Relaxed structures from a DFT study of Mn on Ga's site in GaN (P63mc)

They can include metastable forms and reference structures, such as a clean host or a free molecule. Learned potentials proposed many of the starting structures, and made any amorphous part.

A periodic cell (Ga149MnN150, charge -1, net moment 5 μB), relaxed in r2SCAN:
300
Lattice="15.919 0 0 -7.9595 13.7863 0 0 0 15.5531" pbc="T T T"
Mn -0.001 1.838 0.005
Ga 6.371 1.839 0.001
Ga 9.546 1.839 0.001
Ga 4.77 4.593 -0.001
Ga 7.958 4.596 0.001
Ga 11.146 4.593 -0.001
Ga -3.188 7.356 0.001
Ga 3.185 7.356 0.001
Ga 6.367 7.352 0.001
Ga 9.549 7.352 0.001
Ga -4.775 10.106 0.001
Ga -1.594 10.11 -0.001
Ga 1.591 10.11 -0.001
Ga 4.773 10.106 0.001
Ga 7.958 10.115 -0.001
Ga -0.001 12.868 -0.001
N 3.187 1.837 1.955
N 6.369 1.839 1.956
N 9.547 1.839 1.956
N 12.73 1.837 1.955
N -1.594 4.6 1.955
N 1.591 4.6 1.955
N 4.775 4.596 1.954
N 7.958 4.596 1.955
N 11.142 4.596 1.954
N -3.187 7.355 1.956
N -0.001 7.354 1.953
N 3.185 7.355 1.956
N 6.367 7.352 1.955
N 9.549 7.352 1.955
N -4.777 10.107 1.956
N -1.593 10.11 1.954
N 1.591 10.11 1.954
N 4.774 10.107 1.956
N 7.958 10.11 1.954
N -6.366 12.865 1.955
N -3.184 12.867 1.953
N -0.001 12.868 1.954
N 3.182 12.867 1.953
N 6.363 12.865 1.955
N -0.001 1.838 2.07
Ga 1.584 0.923 2.599
Ga 4.772 0.921 2.589
Ga 7.958 0.92 2.593
Ga 11.145 0.921 2.589
Ga 14.332 0.923 2.599
Ga -0.001 3.669 2.599
Ga 3.177 3.673 2.587
Ga 6.365 3.677 2.591
Ga 9.551 3.677 2.591
Ga 12.74 3.673 2.587
Ga -1.593 6.431 2.589
Ga 1.591 6.431 2.589
Ga 4.774 6.433 2.591
Ga 7.958 6.434 2.592
Ga 11.143 6.433 2.591
Ga -3.185 9.191 2.593
Ga -0.001 9.19 2.59
Ga 3.183 9.191 2.593
Ga 6.367 9.192 2.591
Ga 9.549 9.192 2.591
Ga -4.78 11.95 2.589
Ga -1.594 11.949 2.59
Ga 1.592 11.949 2.59
Ga 4.777 11.95 2.589
Ga 7.958 11.955 2.587
N 4.778 0.919 4.546
N 7.958 0.919 4.547
N 11.138 0.919 4.546
N 3.183 3.677 4.546
N 6.367 3.677 4.546
N 9.549 3.677 4.546
N 12.733 3.677 4.546
N -1.595 6.437 4.546
N 1.592 6.437 4.546
N 4.775 6.434 4.546
N 7.958 6.434 4.547
N 11.141 6.434 4.546
N -3.185 9.191 4.547
N -0.001 9.192 4.545
N 3.182 9.191 4.547
N 6.366 9.19 4.546
N 9.55 9.19 4.546
N -4.775 11.945 4.546
N -1.592 11.948 4.545
N 1.59 11.948 4.545
N 4.772 11.945 4.546
N 7.958 11.948 4.546
N 1.603 0.912 4.564
N 14.314 0.912 4.564
N -0.001 3.691 4.564
Ga -0.001 1.838 5.167
Ga 3.184 1.838 5.186
Ga 6.366 1.838 5.183
Ga 9.55 1.838 5.183
Ga 12.732 1.838 5.186
Ga -1.593 4.598 5.186
Ga 1.591 4.598 5.186
Ga 4.773 4.595 5.182
Ga 7.958 4.595 5.184
Ga 11.143 4.595 5.182
Ga -3.185 7.353 5.183
Ga -0.001 7.353 5.182
Ga 3.182 7.353 5.183
Ga 6.366 7.353 5.184
Ga 9.55 7.353 5.184
Ga -4.777 10.11 5.183
Ga -1.593 10.11 5.184
Ga 1.59 10.11 5.184
Ga 4.774 10.11 5.183
Ga 7.958 10.112 5.182
Ga -6.367 12.866 5.186
Ga -3.185 12.868 5.182
Ga -0.001 12.867 5.184
Ga 3.183 12.868 5.182
Ga 6.365 12.866 5.186
N -0.001 1.838 7.131
N 3.186 1.839 7.14
N 6.367 1.839 7.137
N 9.549 1.839 7.137
N 12.73 1.839 7.14
N -1.596 4.598 7.14
N 1.593 4.598 7.14
N 4.776 4.597 7.136
N 7.958 4.596 7.138
N 11.14 4.597 7.136
N -3.186 7.354 7.137
N -0.001 7.354 7.136
N 3.183 7.354 7.137
N 6.367 7.353 7.138
N 9.55 7.353 7.138
N -4.777 10.109 7.137
N -1.593 10.11 7.138
N 1.59 10.11 7.138
N 4.774 10.109 7.137
N 7.958 10.108 7.136
N -6.368 12.864 7.14
N -3.184 12.867 7.136
N -0.001 12.867 7.138
N 3.181 12.867 7.136
N 6.365 12.864 7.14
Ga 1.588 0.92 7.772
Ga 4.775 0.919 7.776
Ga 7.958 0.92 7.777
Ga 11.141 0.919 7.776
Ga 14.328 0.92 7.772
Ga -0.001 3.674 7.772
Ga 3.184 3.677 7.775
Ga 6.366 3.677 7.777
Ga 9.55 3.677 7.777
Ga 12.733 3.677 7.775
Ga -1.593 6.434 7.776
Ga 1.591 6.434 7.776
Ga 4.774 6.434 7.777
Ga 7.958 6.434 7.777
Ga 11.142 6.433 7.777
Ga -3.185 9.191 7.777
Ga -0.001 9.191 7.778
Ga 3.183 9.191 7.777
Ga 6.366 9.191 7.777
Ga 9.55 9.191 7.777
Ga -4.776 11.948 7.776
Ga -1.594 11.949 7.778
Ga 1.591 11.949 7.778
Ga 4.774 11.948 7.776
Ga 7.958 11.947 7.775
N 1.591 0.919 9.724
N 4.777 0.918 9.727
N 7.958 0.919 9.729
N 11.139 0.918 9.727
N 14.326 0.919 9.724
N -0.001 3.677 9.724
N 3.185 3.678 9.724
N 6.367 3.677 9.729
N 9.55 3.677 9.729
N 12.731 3.678 9.724
N -1.593 6.437 9.727
N 1.591 6.437 9.727
N 4.775 6.434 9.729
N 7.958 6.434 9.73
N 11.142 6.434 9.729
N -3.185 9.191 9.729
N -0.001 9.191 9.73
N 3.182 9.191 9.729
N 6.366 9.191 9.729
N 9.55 9.191 9.729
N -4.774 11.947 9.727
N -1.593 11.948 9.73
N 1.59 11.948 9.73
N 4.772 11.947 9.727
N 7.958 11.945 9.724
Ga -0.001 1.838 10.375
Ga 3.183 1.839 10.365
Ga 6.366 1.838 10.37
Ga 9.551 1.838 10.37
Ga 12.734 1.839 10.365
Ga -1.594 4.595 10.365
Ga 1.591 4.595 10.365
Ga 4.773 4.595 10.371
Ga 7.958 4.595 10.37
Ga 11.143 4.595 10.371
Ga -3.185 7.352 10.37
Ga -0.001 7.352 10.372
Ga 3.182 7.353 10.37
Ga 6.366 7.353 10.37
Ga 9.551 7.353 10.37
Ga -4.777 10.111 10.37
Ga -1.593 10.11 10.371
Ga 1.591 10.11 10.371
Ga 4.774 10.111 10.37
Ga 7.958 10.111 10.371
Ga -6.37 12.867 10.365
Ga -3.186 12.868 10.372
Ga -0.001 12.868 10.371
Ga 3.184 12.868 10.372
Ga 6.367 12.867 10.365
N -0.001 1.838 12.321
N 3.19 1.843 12.308
N 6.368 1.839 12.321
N 9.548 1.839 12.321
N 12.726 1.843 12.308
N -1.601 4.6 12.308
N 1.598 4.6 12.308
N 4.777 4.597 12.322
N 7.958 4.596 12.322
N 11.14 4.597 12.322
N -3.187 7.354 12.321
N -0.001 7.352 12.323
N 3.184 7.354 12.321
N 6.367 7.353 12.322
N 9.55 7.353 12.322
N -4.777 10.108 12.321
N -1.593 10.11 12.323
N 1.591 10.11 12.323
N 4.774 10.108 12.321
N 7.958 10.107 12.322
N -6.369 12.858 12.308
N -3.186 12.868 12.323
N -0.001 12.867 12.323
N 3.183 12.868 12.323
N 6.366 12.858 12.308
Ga 1.599 0.914 12.967
Ga 4.771 0.922 12.965
Ga 7.958 0.92 12.963
Ga 11.145 0.922 12.965
Ga 14.317 0.914 12.967
Ga -0.001 3.686 12.967
Ga 3.179 3.675 12.961
Ga 6.366 3.676 12.963
Ga 9.551 3.676 12.963
Ga 12.737 3.675 12.961
Ga -1.594 6.43 12.965
Ga 1.592 6.43 12.965
Ga 4.774 6.433 12.963
Ga 7.958 6.434 12.962
Ga 11.143 6.433 12.963
Ga -3.186 9.19 12.963
Ga -0.001 9.189 12.963
Ga 3.183 9.19 12.963
Ga 6.366 9.192 12.963
Ga 9.55 9.192 12.963
Ga -4.781 11.949 12.965
Ga -1.595 11.949 12.963
Ga 1.592 11.949 12.963
Ga 4.778 11.949 12.965
Ga 7.958 11.952 12.961
N 1.687 0.864 14.874
N 4.798 0.92 14.915
N 7.958 0.919 14.915
N 11.119 0.92 14.915
N 14.23 0.864 14.874
N 3.186 3.678 14.913
N 6.369 3.679 14.916
N 9.548 3.679 14.916
N 12.731 3.678 14.913
N -0.001 3.788 14.874
N 4.777 6.435 14.916
N 7.958 6.434 14.915
N 11.139 6.435 14.916
N -1.606 6.454 14.915
N 1.603 6.454 14.915
N -3.185 9.191 14.915
N -0.001 9.193 14.915
N 3.183 9.191 14.915
N 6.367 9.188 14.916
N 9.549 9.188 14.916
N -4.766 11.928 14.915
N -1.591 11.947 14.915
N 1.589 11.947 14.915
N 4.763 11.928 14.915
N 7.958 11.945 14.913
Ga 3.181 1.828 15.546
Ga 12.735 1.828 15.546
Ga -1.584 4.6 15.546
Ga 1.581 4.6 15.546
Ga -0.001 7.35 15.549
Ga -6.361 12.874 15.546
Ga -3.188 12.869 15.549
Ga 3.185 12.869 15.549
Ga 6.358 12.874 15.546
